Relaxed structures from a DFT study of these cases:
- bis(ethylcyclopentadienyl)ruthenium adsorbed on a full inhibitor layer of acetic acid (bound by AcOH → C2H3O2* + ½ H2; 6.7 per nm²) on bare Cu(111)
- the reaction [C2H3O2]* + Ru(EtCp)2 → EtCp* + [C2H3O2]Ru(EtCp)* (Ru(EtCp)2 = bis(ethylcyclopentadienyl)ruthenium) at a full inhibitor layer of acetic acid (bound by AcOH → C2H3O2* + ½ H2; 6.7 per nm²) on bare Cu(111)
- bis(ethylcyclopentadienyl)ruthenium adsorbed on a full inhibitor layer of acetic acid (bound by AcOH → C2H3O2* + ½ H2; 6.7 per nm²), less one molecule per cell, on bare Cu(111)
- the reaction Ru(EtCp)2 → C14H17Ru* + H* (by C-H scission; Ru(EtCp)2 = bis(ethylcyclopentadienyl)ruthenium) at a full inhibitor layer of acetic acid (bound by AcOH → C2H3O2* + ½ H2; 6.7 per nm²), less one molecule per cell, on bare Cu(111)
- the reaction Ru(EtCp)2 → Ru(EtCp)* + EtCp* (Ru(EtCp)2 = bis(ethylcyclopentadienyl)ruthenium) at a full inhibitor layer of acetic acid (bound by AcOH → C2H3O2* + ½ H2; 6.7 per nm²), less one molecule per cell, on bare Cu(111)

They can include metastable forms and reference structures, such as a clean host or a free molecule. Learned potentials proposed many of the starting structures, and made any amorphous part.

A slab (C32Cu108H45O18Ru), relaxed in r2SCAN+rVV10 with the first 54 atoms held:
204
Lattice="13.0813 0 0 -6.5407 11.3288 0 0 0 30" pbc="T T F"
Cu 2.907 0 6
Cu 7.267 0 6
Cu 11.628 0 6
Cu 0.727 1.259 6
Cu 5.087 1.259 6
Cu 9.448 1.259 6
Cu -1.454 2.518 6
Cu 2.907 2.518 6
Cu 7.267 2.518 6
Cu 0.727 3.776 6
Cu 5.087 3.776 6
Cu 9.448 3.776 6
Cu -1.454 5.035 6
Cu 2.907 5.035 6
Cu 7.267 5.035 6
Cu -3.634 6.294 6
Cu 0.727 6.294 6
Cu 5.087 6.294 6
Cu -1.454 7.553 6
Cu 2.907 7.553 6
Cu 7.267 7.553 6
Cu -3.634 8.811 6
Cu 0.727 8.811 6
Cu 5.087 8.811 6
Cu -5.814 10.07 6
Cu -1.453 10.07 6
Cu 2.907 10.07 6
Cu 1.454 0 8.056
Cu 5.814 0 8.056
Cu 10.174 0 8.056
Cu -0.727 1.259 8.056
Cu 3.634 1.259 8.056
Cu 7.994 1.259 8.056
Cu 1.454 2.518 8.056
Cu 5.814 2.518 8.056
Cu 10.174 2.518 8.056
Cu -0.727 3.776 8.056
Cu 3.634 3.776 8.056
Cu 7.994 3.776 8.056
Cu -2.907 5.035 8.056
Cu 1.454 5.035 8.056
Cu 5.814 5.035 8.056
Cu -0.727 6.294 8.056
Cu 3.634 6.294 8.056
Cu 7.994 6.294 8.056
Cu -2.907 7.553 8.056
Cu 1.454 7.553 8.056
Cu 5.814 7.553 8.056
Cu -5.087 8.811 8.056
Cu -0.727 8.811 8.056
Cu 3.634 8.811 8.056
Cu -2.907 10.07 8.056
Cu 1.454 10.07 8.056
Cu 5.814 10.07 8.056
Cu 6.515 1.243 10.071
Cu 10.893 1.232 10.067
Cu 2.165 1.253 10.139
Cu -0.006 2.493 10.131
Cu 4.352 2.5 10.144
Cu 8.72 2.499 10.058
Cu 2.146 3.747 10.092
Cu -2.177 3.77 10.113
Cu 6.537 3.783 10.104
Cu -0.026 5.024 10.112
Cu 4.361 5.003 10.117
Cu 8.722 5.027 10.108
Cu 2.167 6.245 10.107
Cu -2.182 6.281 10.093
Cu 4.363 7.518 10.134
Cu 8.683 7.545 10.07
Cu 0.02 7.555 10.088
Cu -2.182 8.792 10.079
Cu 2.193 8.773 10.089
Cu 4.351 10.043 10.119
Cu -4.402 10.08 10.136
Cu -0.009 10.053 10.106
Cu -2.208 11.307 10.125
Cu 2.148 11.294 10.092
Cu 6.53 6.292 10.154
Cu 6.531 8.805 10.151
Cu 6.532 11.326 10.152
Cu 7.305 2.488 12.046
Cu -3.649 8.84 12.03
Cu 7.244 0.042 12.13
Cu 11.558 0.026 12.145
Cu 9.42 1.199 12.093
Cu 2.89 2.515 12.147
Cu 11.569 2.452 12.149
Cu 9.428 3.696 12.101
Cu 0.602 3.78 12.133
Cu 2.892 4.962 12.097
Cu -3.642 6.323 12.067
Cu 0.699 6.277 12.123
Cu -1.389 7.547 12.071
Cu 2.882 7.453 12.1
Cu 0.771 8.858 12.127
Cu -1.46 10.009 12.112
Cu 2.871 10.059 12.123
Cu 5.089 1.227 12.155
Cu 0.693 1.279 12.232
Cu 5.17 3.693 12.174
Cu -1.55 4.996 12.187
Cu 7.31 5.021 12.156
Cu 5.075 6.217 12.184
Cu 7.238 7.556 12.197
Cu 5.023 8.797 12.154
Cu 7.191 10.098 12.241
Cu -3.647 11.326 12.184
O -3.262 7.622 13.689
O 2.833 3.764 13.827
O -0.253 7.061 13.822
O 6.175 0.583 13.917
O 2.559 7.264 14.038
O 1.736 9.341 13.969
O 5.471 3.68 14.132
O 9.324 3.887 14.072
O 0.664 4.181 14.092
O 7.63 5.261 14.135
O 4.935 5.861 14.088
O 5.061 8.731 14.102
O -1.304 9.889 14.094
O 2.946 0.172 14.161
O 1.093 1.429 14.175
O -1.682 5.388 14.177
O 7.667 7.757 14.206
O 6.758 10.184 14.219
Ru 10.115 2.053 14.383
H 3.934 10.496 14.421
C -4.222 7.916 14.502
C 1.815 4.039 14.557
C -0.949 6.305 14.589
C 2.196 8.323 14.597
C -0.842 10.935 14.598
C 2.041 0.83 14.747
C 8.546 4.677 14.719
C 5.249 4.796 14.684
C 5.935 9.382 14.74
C 10.377 0.038 15.04
H 8.159 0.196 15.237
H 12.471 0.774 15.336
C 9.133 0.564 15.51
C 11.42 0.857 15.561
H -3.59 9.576 15.567
C -3.816 8.532 15.803
C 2.055 4.258 16.009
H 2.322 5.311 16.142
C -0.832 6.564 16.062
C 2.309 8.391 16.092
C -0.81 11.053 16.095
C 5.391 4.908 16.177
C 8.8 4.914 16.171
H -0.738 7.635 16.242
H -2.903 8.081 16.18
C 5.917 9.207 16.235
C 2.119 0.897 16.25
H 5.962 0.741 16.404
C 9.42 1.657 16.385
C 10.836 1.849 16.423
H 2.891 3.666 16.37
H 9.81 4.614 16.428
H 6.148 5.664 16.382
H 8.639 5.968 16.396
H 0.07 6.072 16.433
H 3.165 7.8 16.415
H 2.396 9.419 16.437
H 1.416 7.949 16.536
H 6.098 8.153 16.453
H -4.615 8.485 16.537
H -0.048 10.372 16.486
H -1.77 10.741 16.506
H 3.124 1.191 16.552
H -1.348 3.778 16.59
H 5.672 3.958 16.629
H 1.169 4.06 16.607
H 4.462 5.255 16.625
H -1.682 6.157 16.605
H 4.928 9.457 16.617
H 1.395 1.596 16.661
H 6.659 9.832 16.725
H -4.609 11.23 16.657
H 8.085 4.346 16.766
H 8.679 2.247 16.902
C -1.483 2.878 17.201
H -0.472 2.501 17.373
H 4.651 2.296 17.856
H 9.948 3.618 18.425
C 10.956 3.219 18.542
C 4.736 2.149 18.935
H 2.481 6.896 18.965
H 5.16 1.159 19.113
H -1.53 3.962 19.071
H 4.396 5.047 19.128
C 2.333 5.832 19.094
H 10.884 2.331 19.174
C 3.331 4.868 19.182
C 1.06 5.178 19.248
H 0.099 5.676 19.249
H 2.705 1.494 19.274
H 5.444 2.889 19.312
C 2.707 3.61 19.388
C 1.296 3.824 19.424
C 3.374 2.296 19.608
H 0.562 3.05 19.6
H 3.499 2.128 20.689

A slab (C32Cu108H45O18Ru), relaxed in r2SCAN+rVV10 with the first 54 atoms held:
204
Lattice="13.0813 0 0 -6.5407 11.3288 0 0 0 30" pbc="T T F"
Cu 2.907 0 6
Cu 7.267 0 6
Cu 11.628 0 6
Cu 0.727 1.259 6
Cu 5.087 1.259 6
Cu 9.448 1.259 6
Cu -1.454 2.518 6
Cu 2.907 2.518 6
Cu 7.267 2.518 6
Cu 0.727 3.776 6
Cu 5.087 3.776 6
Cu 9.448 3.776 6
Cu -1.454 5.035 6
Cu 2.907 5.035 6
Cu 7.267 5.035 6
Cu -3.634 6.294 6
Cu 0.727 6.294 6
Cu 5.087 6.294 6
Cu -1.454 7.553 6
Cu 2.907 7.553 6
Cu 7.267 7.553 6
Cu -3.634 8.811 6
Cu 0.727 8.811 6
Cu 5.087 8.811 6
Cu -5.814 10.07 6
Cu -1.453 10.07 6
Cu 2.907 10.07 6
Cu 1.454 0 8.056
Cu 5.814 0 8.056
Cu 10.174 0 8.056
Cu -0.727 1.259 8.056
Cu 3.634 1.259 8.056
Cu 7.994 1.259 8.056
Cu 1.454 2.518 8.056
Cu 5.814 2.518 8.056
Cu 10.174 2.518 8.056
Cu -0.727 3.776 8.056
Cu 3.634 3.776 8.056
Cu 7.994 3.776 8.056
Cu -2.907 5.035 8.056
Cu 1.454 5.035 8.056
Cu 5.814 5.035 8.056
Cu -0.727 6.294 8.056
Cu 3.634 6.294 8.056
Cu 7.994 6.294 8.056
Cu -2.907 7.553 8.056
Cu 1.454 7.553 8.056
Cu 5.814 7.553 8.056
Cu -5.087 8.811 8.056
Cu -0.727 8.811 8.056
Cu 3.634 8.811 8.056
Cu -2.907 10.07 8.056
Cu 1.454 10.07 8.056
Cu 5.814 10.07 8.056
Cu 0.007 -0.001 10.141
Cu 10.914 1.231 10.097
Cu 6.528 1.261 10.072
Cu 4.322 2.502 10.091
Cu 8.713 2.501 10.059
Cu 2.147 3.746 10.137
Cu 6.537 3.773 10.074
Cu 10.896 3.77 10.094
Cu -0.031 5.012 10.124
Cu 4.339 5.009 10.119
Cu 8.719 5.027 10.085
Cu -2.195 6.294 10.121
Cu 2.175 6.271 10.053
Cu 6.521 6.271 10.114
Cu -0.005 7.54 10.079
Cu 4.386 7.515 10.112
Cu 8.718 7.553 10.114
Cu 2.183 8.802 10.063
Cu 6.514 8.814 10.136
Cu 4.352 10.05 10.121
Cu -0.015 10.08 10.097
Cu -2.206 11.286 10.121
Cu 2.172 11.31 10.106
Cu 2.177 1.224 10.157
Cu 0 2.503 10.154
Cu -2.177 8.805 10.151
Cu -4.383 10.052 10.151
Cu 2.898 7.539 12.022
Cu 0.745 8.815 12.046
Cu 11.583 0 12.136
Cu 7.264 0.085 12.113
Cu 5.077 1.237 12.052
Cu 9.44 1.28 12.079
Cu 7.3 2.525 12.103
Cu 11.561 2.522 12.143
Cu 5.122 3.7 12.072
Cu 9.419 3.708 12.124
Cu 2.879 5.019 12.108
Cu 7.297 4.968 12.115
Cu 9.446 6.242 12.127
Cu 0.738 6.31 12.063
Cu -1.389 7.522 12.146
Cu 7.195 7.586 12.094
Cu 2.838 10.081 12.133
Cu 0.717 1.279 12.195
Cu 2.912 2.524 12.181
Cu 0.626 3.797 12.223
Cu -1.54 4.997 12.171
Cu 5.065 6.195 12.212
Cu -3.604 8.756 12.162
Cu 5.007 8.755 12.19
Cu 7.235 10.046 12.185
Cu -1.373 10.059 12.208
Cu -3.603 11.283 12.206
O 7.846 6.449 13.601
O 1.945 5.955 13.757
O 5.588 3.535 13.977
O 2.462 9.613 14.039
O 7.058 0.475 14.052
O 0.905 1.463 14.141
O 2.828 2.613 14.147
O -2.287 5.544 14.1
O -0.916 7.272 14.109
O 4.327 8.373 14.069
O -3.479 8.783 14.118
O -0.8 10.001 14.138
O 7.019 9.955 14.148
O 5.08 11.056 14.058
O 0.511 4.314 14.233
O 4.927 5.668 14.16
O -3.401 11.026 14.152
H 9.424 0.93 14.307
H -1.108 1.935 14.546
C 5.216 4.541 14.65
C 1.284 5.23 14.593
C 3.322 8.894 14.627
C 1.858 2.05 14.726
C -1.641 6.468 14.726
C -3.399 9.897 14.71
C 6.04 10.534 14.686
C -0.083 10.881 14.678
Ru 9.711 3.824 14.776
C 7.787 6.261 14.875
C 9.769 1.688 14.998
C 11.1 2.212 15.112
H 6.078 7.406 15.345
O 8.284 5.249 15.409
H 7.604 8.236 15.542
C 7.102 7.284 15.708
C 8.961 2.259 16.024
C 1.468 5.564 16.034
C 5.074 4.345 16.129
C 3.128 8.672 16.1
C 1.83 2.062 16.228
H 7.907 2.073 16.158
C 11.101 3.103 16.223
H 2.531 5.682 16.246
H 1.01 6.535 16.223
C -1.775 6.569 16.209
C -3.33 9.878 16.212
C 5.995 10.601 16.188
C 0.077 10.857 16.173
H 4.07 3.953 16.299
H 2.084 8.448 16.309
H 1.131 10.973 16.424
H 5.785 3.604 16.482
H -2.831 6.541 16.483
H 3.768 7.87 16.46
H -6.161 11.046 16.55
H 5.152 11.201 16.524
H 6.08 0.378 16.601
H 2.364 1.178 16.582
H 0.806 2.024 16.595
H 2.327 2.94 16.632
H -1.122 3.656 16.579
H -1.304 7.483 16.559
H -2.897 8.95 16.57
H 3.374 9.597 16.626
H 5.924 9.593 16.6
H -0.315 9.934 16.594
H -4.346 9.953 16.606
H -2.759 10.729 16.577
H 1.025 4.832 16.705
H 5.183 5.281 16.672
H -1.287 5.723 16.696
C 9.797 3.12 16.819
H 7.121 7.001 16.759
H 7.476 4.571 17.616
C 9.446 3.827 18.088
H 9.928 4.809 18.1
H 7.469 2.986 18.401
C 7.959 3.962 18.377
H 4.3 6.72 18.353
H 4.025 4.213 18.747
H 9.922 3.263 18.9
H -0.942 4.061 19.206
C -0.01 4.607 19.214
C 0.125 6.04 19.224
H -0.692 6.749 19.21
H 1.511 3.012 19.324
C 1.259 4.063 19.28
H 7.804 4.43 19.35
C 2.207 5.142 19.332
C 4.497 6.242 19.317
C 1.483 6.353 19.288
H 1.905 7.347 19.326
H 5.567 6.036 19.382
C 3.681 4.966 19.469
H 4.244 6.965 20.095
H 3.897 4.518 20.45

A slab (C18Cu108H27O18), relaxed in r2SCAN+rVV10 with the first 54 atoms held:
171
Lattice="13.0813 0 0 -6.5407 11.3288 0 0 0 25" pbc="T T F"
Cu 2.907 0 6
Cu 7.267 0 6
Cu 11.628 0 6
Cu 0.727 1.259 6
Cu 5.087 1.259 6
Cu 9.448 1.259 6
Cu -1.454 2.518 6
Cu 2.907 2.518 6
Cu 7.267 2.518 6
Cu 0.727 3.776 6
Cu 5.087 3.776 6
Cu 9.448 3.776 6
Cu -1.454 5.035 6
Cu 2.907 5.035 6
Cu 7.267 5.035 6
Cu -3.634 6.294 6
Cu 0.727 6.294 6
Cu 5.087 6.294 6
Cu -1.454 7.553 6
Cu 2.907 7.553 6
Cu 7.267 7.553 6
Cu -3.634 8.811 6
Cu 0.727 8.811 6
Cu 5.087 8.811 6
Cu -5.814 10.07 6
Cu -1.453 10.07 6
Cu 2.907 10.07 6
Cu 1.454 0 8.056
Cu 5.814 0 8.056
Cu 10.174 0 8.056
Cu -0.727 1.259 8.056
Cu 3.634 1.259 8.056
Cu 7.994 1.259 8.056
Cu 1.454 2.518 8.056
Cu 5.814 2.518 8.056
Cu 10.174 2.518 8.056
Cu -0.727 3.776 8.056
Cu 3.634 3.776 8.056
Cu 7.994 3.776 8.056
Cu -2.907 5.035 8.056
Cu 1.454 5.035 8.056
Cu 5.814 5.035 8.056
Cu -0.727 6.294 8.056
Cu 3.634 6.294 8.056
Cu 7.994 6.294 8.056
Cu -2.907 7.553 8.056
Cu 1.454 7.553 8.056
Cu 5.814 7.553 8.056
Cu -5.087 8.811 8.056
Cu -0.727 8.811 8.056
Cu 3.634 8.811 8.056
Cu -2.907 10.07 8.056
Cu 1.454 10.07 8.056
Cu 5.814 10.07 8.056
Cu 6.519 1.248 10.059
Cu 10.911 1.215 10.081
Cu 0.017 2.5 10.128
Cu 4.323 2.502 10.092
Cu 8.712 2.497 10.059
Cu 2.157 3.749 10.137
Cu 6.536 3.776 10.078
Cu 10.898 3.766 10.066
Cu -0.021 5.014 10.109
Cu 4.343 5.013 10.126
Cu 8.716 5.038 10.091
Cu -2.201 6.303 10.119
Cu 2.178 6.27 10.05
Cu 6.516 6.276 10.124
Cu -0.015 7.538 10.091
Cu 4.389 7.52 10.12
Cu 8.715 7.545 10.132
Cu 2.178 8.801 10.06
Cu 4.358 10.049 10.14
Cu -0.02 10.074 10.098
Cu -2.212 11.28 10.127
Cu 2.171 11.295 10.098
Cu 0.001 0 10.156
Cu 2.177 1.222 10.163
Cu -2.181 8.8 10.162
Cu 6.521 8.809 10.155
Cu -4.391 10.053 10.155
Cu 5.076 1.236 12.05
Cu 2.892 7.544 12.011
Cu 7.272 0.07 12.095
Cu 9.443 1.264 12.071
Cu 7.289 2.506 12.067
Cu 11.585 2.495 12.066
Cu 5.117 3.702 12.082
Cu 9.43 3.692 12.072
Cu -1.506 4.983 12.097
Cu 2.871 5.029 12.121
Cu 7.282 4.951 12.117
Cu 0.743 6.315 12.061
Cu 7.204 7.578 12.136
Cu 0.74 8.812 12.056
Cu 2.849 10.07 12.143
Cu 11.565 0.017 12.176
Cu 0.717 1.284 12.206
Cu 2.91 2.531 12.183
Cu 0.636 3.794 12.206
Cu 5.042 6.205 12.241
Cu 9.467 6.249 12.175
Cu -1.388 7.528 12.189
Cu -3.624 8.772 12.154
Cu 5.017 8.757 12.213
Cu -1.374 10.059 12.221
Cu 7.21 10.061 12.204
Cu -3.608 11.293 12.219
O 7.768 6.29 13.547
O 1.873 6.006 13.804
O -2.452 5.401 13.858
O 7.145 0.444 14.02
O 5.506 3.548 13.99
O 2.469 9.491 14.014
O 0.869 1.527 14.146
O 2.807 2.653 14.143
O 4.46 8.468 14.122
O -3.526 8.813 14.092
O -0.765 10.007 14.145
O 6.929 10.07 14.146
O 5.044 11.291 14.129
O 0.45 4.331 14.2
O 4.828 5.674 14.19
O -1.118 7.164 14.173
O -3.405 11.052 14.173
C 1.192 5.257 14.594
C -1.839 6.238 14.611
C 3.38 8.867 14.635
C 1.83 2.099 14.721
C 5.138 4.547 14.673
C -3.402 9.911 14.706
C 5.991 10.696 14.713
C -0.026 10.887 14.665
C 7.715 6.053 14.869
O 8.027 4.977 15.328
H 6.173 7.393 15.389
H 7.765 8.11 15.398
C 7.214 7.212 15.671
C 1.318 5.554 16.057
C -2.027 6.056 16.086
C 3.156 8.618 16.1
C 1.818 2.108 16.225
C 5.084 4.348 16.161
H 0.927 6.557 16.233
C -3.256 9.827 16.2
C 6 10.699 16.217
C 0.119 10.918 16.16
H 2.375 5.562 16.324
H -3.087 6.166 16.317
H 2.099 8.45 16.29
H 4.445 3.489 16.366
H -1.762 5.032 16.351
H 3.757 7.778 16.442
H 1.162 11.094 16.416
H 6.082 0.435 16.542
H 6.09 4.108 16.508
H -2.656 8.957 16.46
H 2.322 1.201 16.566
H 0.795 2.104 16.597
H 2.364 2.964 16.614
H 3.453 9.515 16.648
H -4.247 9.699 16.642
H 5.889 9.673 16.573
H -0.245 9.997 16.609
H -2.804 10.733 16.598
H -6.118 11.066 16.564
H 5.202 11.324 16.612
H 0.772 4.833 16.657
H 4.719 5.236 16.673
H -1.435 6.77 16.652
H 7.294 6.996 16.735

A slab (C32Cu108H45O18Ru, net moment 0.7 μB), relaxed in r2SCAN+rVV10 with the first 54 atoms held:
204
Lattice="13.0813 0 0 -6.5407 11.3288 0 0 0 30" pbc="T T F"
Cu 2.907 0 6
Cu 7.267 0 6
Cu 11.628 0 6
Cu 0.727 1.259 6
Cu 5.087 1.259 6
Cu 9.448 1.259 6
Cu -1.454 2.518 6
Cu 2.907 2.518 6
Cu 7.267 2.518 6
Cu 0.727 3.776 6
Cu 5.087 3.776 6
Cu 9.448 3.776 6
Cu -1.454 5.035 6
Cu 2.907 5.035 6
Cu 7.267 5.035 6
Cu -3.634 6.294 6
Cu 0.727 6.294 6
Cu 5.087 6.294 6
Cu -1.454 7.553 6
Cu 2.907 7.553 6
Cu 7.267 7.553 6
Cu -3.634 8.811 6
Cu 0.727 8.811 6
Cu 5.087 8.811 6
Cu -5.814 10.07 6
Cu -1.453 10.07 6
Cu 2.907 10.07 6
Cu 1.454 0 8.056
Cu 5.814 0 8.056
Cu 10.174 0 8.056
Cu -0.727 1.259 8.056
Cu 3.634 1.259 8.056
Cu 7.994 1.259 8.056
Cu 1.454 2.518 8.056
Cu 5.814 2.518 8.056
Cu 10.174 2.518 8.056
Cu -0.727 3.776 8.056
Cu 3.634 3.776 8.056
Cu 7.994 3.776 8.056
Cu -2.907 5.035 8.056
Cu 1.454 5.035 8.056
Cu 5.814 5.035 8.056
Cu -0.727 6.294 8.056
Cu 3.634 6.294 8.056
Cu 7.994 6.294 8.056
Cu -2.907 7.553 8.056
Cu 1.454 7.553 8.056
Cu 5.814 7.553 8.056
Cu -5.087 8.811 8.056
Cu -0.727 8.811 8.056
Cu 3.634 8.811 8.056
Cu -2.907 10.07 8.056
Cu 1.454 10.07 8.056
Cu 5.814 10.07 8.056
Cu 10.912 1.228 10.091
Cu 6.528 1.26 10.073
Cu 0.002 2.501 10.146
Cu 4.322 2.502 10.093
Cu 8.713 2.501 10.059
Cu 2.147 3.745 10.138
Cu 6.536 3.772 10.076
Cu 10.894 3.77 10.092
Cu -0.032 5.011 10.123
Cu 4.339 5.008 10.12
Cu 8.718 5.026 10.089
Cu -2.196 6.293 10.121
Cu 2.174 6.268 10.051
Cu 6.521 6.269 10.117
Cu -0.007 7.538 10.079
Cu 4.387 7.514 10.112
Cu 8.717 7.551 10.117
Cu 2.182 8.802 10.06
Cu 6.514 8.813 10.139
Cu 4.351 10.047 10.123
Cu -0.018 10.08 10.097
Cu -6.534 11.325 10.142
Cu -2.207 11.285 10.122
Cu 2.17 11.307 10.107
Cu 2.177 1.222 10.158
Cu -2.179 8.804 10.154
Cu -4.385 10.05 10.154
Cu 2.893 7.538 12.013
Cu 0.743 8.813 12.043
Cu 11.58 0 12.134
Cu 7.263 0.083 12.116
Cu 5.076 1.238 12.051
Cu 9.439 1.276 12.073
Cu 7.301 2.525 12.102
Cu 11.565 2.517 12.124
Cu 5.121 3.702 12.076
Cu 9.421 3.705 12.132
Cu 2.875 5.02 12.112
Cu 7.299 4.967 12.124
Cu 9.447 6.241 12.132
Cu 0.738 6.308 12.064
Cu -1.388 7.521 12.147
Cu 7.196 7.585 12.097
Cu 2.837 10.077 12.137
Cu 0.717 1.279 12.194
Cu 2.911 2.525 12.184
Cu 0.624 3.796 12.219
Cu -1.539 4.995 12.17
Cu 5.059 6.197 12.213
Cu -3.608 8.755 12.167
Cu 5.005 8.754 12.192
Cu 7.231 10.048 12.191
Cu -1.376 10.058 12.21
Cu -3.604 11.283 12.206
O 7.813 6.45 13.617
O 1.925 5.953 13.779
O 5.581 3.546 13.984
O 2.464 9.601 14.044
O 7.062 0.465 14.059
O 0.896 1.47 14.143
O -2.329 5.567 14.106
O -0.932 7.275 14.118
O 4.347 8.387 14.077
O -3.496 8.787 14.127
O -0.814 10.003 14.145
O 5.067 11.08 14.058
O 2.819 2.621 14.154
O 0.484 4.309 14.229
O 4.907 5.676 14.166
O 7.002 9.972 14.157
O -3.413 11.03 14.154
H 9.394 0.962 14.318
H 11.942 1.966 14.538
C 1.258 5.22 14.6
C 3.326 8.882 14.628
C 1.848 2.056 14.728
C 5.206 4.552 14.654
C -1.672 6.484 14.731
C -3.417 9.903 14.715
C 6.021 10.552 14.689
C -0.087 10.875 14.683
Ru 9.679 3.85 14.805
C 7.754 6.276 14.891
C 9.745 1.713 15.014
C 11.076 2.238 15.116
H 6.052 7.44 15.347
O 8.25 5.268 15.436
H 7.586 8.253 15.554
C 7.072 7.306 15.717
C 8.943 2.279 16.048
C 1.436 5.533 16.048
C 5.076 4.355 16.135
C 3.114 8.622 16.093
C 1.817 2.062 16.231
H 7.892 2.087 16.191
C 11.084 3.129 16.227
H 0.987 6.506 16.248
C -1.814 6.593 16.215
C -3.356 9.892 16.218
C 5.966 10.616 16.192
C 0.076 10.846 16.179
H 4.092 3.917 16.308
H 2.498 5.633 16.27
H 2.062 8.42 16.286
H 3.731 7.793 16.43
H 1.131 10.961 16.427
H 5.822 3.646 16.485
H -2.872 6.582 16.48
H 5.11 11.2 16.522
H 6.079 0.366 16.609
H 2.31 1.152 16.58
H 0.791 2.066 16.595
H 2.353 2.915 16.64
H -1.137 3.685 16.573
H -1.332 7.503 16.562
H -2.938 8.96 16.586
H 5.913 9.607 16.603
H -0.316 9.922 16.596
H -4.374 9.982 16.604
H -2.776 10.738 16.58
H -6.202 11.08 16.559
H 0.98 4.793 16.701
H 5.148 5.297 16.676
H -1.344 5.74 16.705
H 3.383 9.523 16.65
C 9.784 3.144 16.835
H 7.082 7.025 16.769
H 7.473 4.598 17.642
C 9.443 3.851 18.108
H 9.926 4.832 18.116
H 7.465 3.017 18.437
C 7.958 3.992 18.405
H 4.257 6.745 18.413
H 4.006 4.227 18.726
H 9.919 3.285 18.92
H -0.941 3.998 19.28
C 1.253 4.023 19.346
C -0.013 4.551 19.286
C 0.11 5.992 19.28
C 1.464 6.32 19.33
H -0.715 6.692 19.261
H 1.876 7.318 19.346
H 1.518 2.976 19.389
H 7.809 4.467 19.376
C 2.198 5.118 19.378
H 5.548 6.035 19.389
C 4.476 6.238 19.355
C 3.673 4.95 19.482
H 4.238 6.931 20.163
H 3.908 4.468 20.441
